Relaxed structures: R32 Ni3S2(10-11) on Fm-3m TiC(100)

5 cells of Ni3S2(10-11) on 9 of TiC(100), with [11-2-3] along [011]; the film is strained by +2.5% and +1.6% in the plane and −1.9% along its normal. The learned potential PET-MAD placed the film on the substrate, for up to three pairs of terminations. DFT then relaxed up to 6 Å on each side of the interface, with the rest of the substrate held and the rest of the film rigid, and the same atoms of each slab alone.

The interface (54 C, 45 Ni, 30 S and 54 Ti atoms), relaxed in r2SCAN+rVV10:
183
Lattice="9.1767 0 0 0 9.1767 0 0 0 36" pbc="T T F"
C -0.001 0 6.572
C 3.058 0 6.572
C 6.117 0 6.572
C -0.001 3.059 6.572
C 3.058 3.059 6.572
C 6.117 3.059 6.572
C -0.001 6.118 6.572
C 3.058 6.118 6.572
C 6.117 6.118 6.572
Ti 1.528 1.53 6.672
Ti 4.587 1.53 6.672
Ti 7.646 1.53 6.672
Ti 1.528 4.589 6.672
Ti 4.587 4.589 6.672
Ti 7.646 4.589 6.672
Ti 1.528 7.648 6.672
Ti 4.587 7.648 6.672
Ti 7.646 7.648 6.672
C 1.528 1.529 8.745
C 4.587 1.529 8.745
C 7.645 1.529 8.745
C 1.528 4.588 8.745
C 4.587 4.588 8.745
C 7.645 4.588 8.745
C 1.528 7.647 8.745
C 4.587 7.647 8.745
C 7.645 7.647 8.745
Ti 3.058 0.002 8.761
Ti 6.117 0.002 8.761
Ti 9.176 0.002 8.761
Ti 3.058 3.061 8.761
Ti 6.117 3.061 8.761
Ti 9.176 3.061 8.761
Ti 3.058 6.12 8.761
Ti 6.117 6.12 8.761
Ti 9.176 6.12 8.761
C 0 -0.001 10.898
C 3.058 -0.001 10.898
C 6.117 -0.001 10.898
Ti 1.528 1.532 10.906
Ti 4.587 1.532 10.906
Ti 7.646 1.532 10.906
C 0 3.058 10.898
C 3.058 3.058 10.898
C 6.117 3.058 10.898
Ti 1.528 4.591 10.906
Ti 4.587 4.591 10.906
Ti 7.646 4.591 10.906
C 0 6.117 10.898
C 3.058 6.117 10.898
C 6.117 6.117 10.898
Ti 1.528 7.65 10.906
Ti 4.587 7.65 10.906
Ti 7.646 7.65 10.906
Ti 3.057 0 13.057
Ti 6.119 0 13.066
C 1.529 1.532 13.058
C 4.584 1.535 13.061
C 7.645 1.528 13.062
Ti 3.055 3.065 13.056
Ti 6.114 3.062 13.051
Ti 9.172 3.061 13.059
C 1.527 4.594 13.073
C 4.585 4.598 13.072
C 7.649 4.592 13.063
Ti 0.001 6.12 13.06
Ti 3.06 6.121 13.065
Ti 6.115 6.125 13.065
C 1.53 7.646 13.088
C 4.586 7.647 13.065
C 7.651 7.651 13.07
Ti 9.171 9.174 13.062
C 3.05 0 15.217
C 6.11 0.005 15.22
Ti 1.517 1.539 15.19
Ti 4.582 1.544 15.181
Ti 7.635 1.525 15.211
C 3.05 3.079 15.218
C 6.105 3.071 15.228
C 9.174 3.055 15.215
Ti 1.529 4.578 15.223
Ti 4.582 4.602 15.215
Ti 7.64 4.589 15.185
C 6.123 6.125 15.218
Ti 1.538 7.647 15.205
Ti 4.591 7.656 15.228
Ti 7.655 7.656 15.231
C 0.005 9.172 15.245
C 0.009 6.122 15.259
C 3.049 6.117 15.261
Ti 0.008 0.029 17.338
Ti 6.066 0.028 17.341
Ti 3.059 0.078 17.278
C 1.554 1.524 17.34
C 7.599 1.53 17.329
C 4.552 1.565 17.333
Ti 3.042 3.026 17.331
Ti 9.126 3.043 17.32
Ti 6.096 3.079 17.291
C 7.654 4.569 17.328
Ti 6.166 6.137 17.313
Ti 9.146 6.059 17.325
C 4.624 4.641 17.424
Ti 3.078 6.107 17.364
C 4.591 7.659 17.356
C 7.681 7.668 17.4
C 1.486 4.568 17.461
C 1.522 7.634 17.548
Ni 7.48 1.332 19.197
Ni 4.28 7.856 19.22
Ni 4.852 5.223 19.33
Ni 7.949 7.749 19.298
S 2.019 7.855 19.27
Ni 1.284 4.093 19.366
S 3.471 3.673 19.78
S 6.993 5.803 19.794
S 5.582 0.348 19.931
S 0.104 2.278 19.873
Ni 0.725 0.19 20.348
Ni 2.626 5.859 20.367
Ni 8.031 3.98 20.539
Ni 4.353 1.977 20.803
Ni 6.145 7.573 20.83
S 0.768 4.959 21.446
S 2.494 1.055 21.541
Ni 0.713 7.133 21.457
S 8.159 8.482 21.472
Ni 8.045 1.621 21.558
S 6.234 2.99 21.575
Ni 2.455 3.404 21.63
Ni 6.097 5.21 21.65
S 4.29 6.621 21.577
Ni 4.264 8.836 21.644
Ni 6.559 2.084 23.533
Ni 1.015 3.962 23.498
Ni 8.415 7.573 23.506
Ni 2.85 0.244 23.551
S 5.184 0.277 23.598
S 8.866 2.131 23.587
S 3.317 3.945 23.594
Ni 4.676 5.732 23.563
S 7.016 5.791 23.598
S 1.495 7.61 23.562
Ni 0.584 0.271 24.54
Ni 4.254 2.106 24.54
Ni 7.925 3.942 24.54
Ni 2.419 5.777 24.54
Ni 6.09 7.612 24.54
S 2.405 1.204 25.48
Ni 7.913 1.625 25.545
S 6.075 3.039 25.48
Ni 2.407 3.46 25.545
S 0.569 4.875 25.48
Ni 6.078 5.296 25.545
S 4.24 6.71 25.48
Ni 0.572 7.131 25.545
S 7.911 8.545 25.48
Ni 4.242 8.966 25.545
Ni 2.757 0.288 27.429
Ni 6.427 2.123 27.429
Ni 0.921 3.958 27.429
Ni 4.592 5.794 27.429
Ni 8.263 7.629 27.429
S 5.099 0.276 27.521
S 8.77 2.111 27.521
S 3.264 3.946 27.521
S 6.934 5.782 27.521
S 1.428 7.617 27.521
Ni 0.534 0.254 28.517
Ni 4.205 2.089 28.517
Ni 7.876 3.925 28.517
Ni 2.37 5.76 28.517
Ni 6.04 7.595 28.517
Ni 7.744 1.492 29.35
Ni 2.237 3.327 29.35
Ni 5.908 5.162 29.35
Ni 0.402 6.998 29.35
Ni 4.073 8.833 29.35
S 2.417 1.144 29.468
S 6.088 2.979 29.468
S 0.582 4.815 29.468
S 4.253 6.65 29.468
S 7.923 8.485 29.468

The strained slab of R32 Ni3S2(10-11) alone (45 Ni and 30 S atoms), relaxed in r2SCAN+rVV10:
75
Lattice="9.1767 0 0 0 9.1767 0 0 0 23.04" pbc="T T F"
S 5.105 0.258 6.573
S 8.776 2.094 6.573
S 3.27 3.929 6.573
S 6.941 5.764 6.573
S 1.435 7.6 6.573
Ni 2.89 0.075 6.7
Ni 6.561 1.91 6.7
Ni 1.055 3.745 6.7
Ni 4.726 5.581 6.7
Ni 8.396 7.416 6.7
Ni 0.578 0.259 7.537
Ni 4.249 2.094 7.537
Ni 7.92 3.929 7.537
Ni 2.413 5.764 7.537
Ni 6.084 7.6 7.537
S 2.439 1.186 8.525
S 6.11 3.021 8.525
S 0.604 4.856 8.525
S 4.275 6.692 8.525
S 7.945 8.527 8.525
Ni 7.992 1.607 8.625
Ni 2.486 3.442 8.625
Ni 6.156 5.278 8.625
Ni 0.65 7.113 8.625
Ni 4.321 8.948 8.625
Ni 2.835 0.275 10.509
Ni 6.506 2.11 10.509
Ni 1 3.946 10.509
Ni 4.671 5.781 10.509
Ni 8.341 7.616 10.509
S 5.154 0.307 10.578
S 8.824 2.143 10.578
S 3.318 3.978 10.578
S 6.989 5.813 10.578
S 1.483 7.649 10.578
Ni 0.556 0.298 11.524
Ni 4.227 2.134 11.524
Ni 7.897 3.969 11.524
Ni 2.391 5.804 11.524
Ni 6.062 7.64 11.524
S 2.377 1.231 12.463
Ni 7.885 1.653 12.529
S 6.048 3.067 12.463
Ni 2.379 3.488 12.529
S 0.541 4.902 12.463
Ni 6.05 5.323 12.529
S 4.212 6.737 12.463
Ni 0.544 7.159 12.529
S 7.883 8.573 12.463
Ni 4.215 8.994 12.529
Ni 2.729 0.315 14.413
Ni 6.4 2.151 14.413
Ni 0.893 3.986 14.413
Ni 4.564 5.821 14.413
Ni 8.235 7.657 14.413
S 5.071 0.303 14.505
S 8.742 2.139 14.505
S 3.236 3.974 14.505
S 6.907 5.809 14.505
S 1.401 7.645 14.505
Ni 0.507 0.281 15.501
Ni 4.177 2.117 15.501
Ni 7.848 3.952 15.501
Ni 2.342 5.788 15.501
Ni 6.013 7.623 15.501
Ni 7.716 1.519 16.334
Ni 2.21 3.355 16.334
Ni 5.88 5.19 16.334
Ni 0.374 7.026 16.334
Ni 4.045 8.861 16.334
S 2.39 1.171 16.452
S 6.06 3.007 16.452
S 0.554 4.842 16.452
S 4.225 6.678 16.452
S 7.896 8.513 16.452
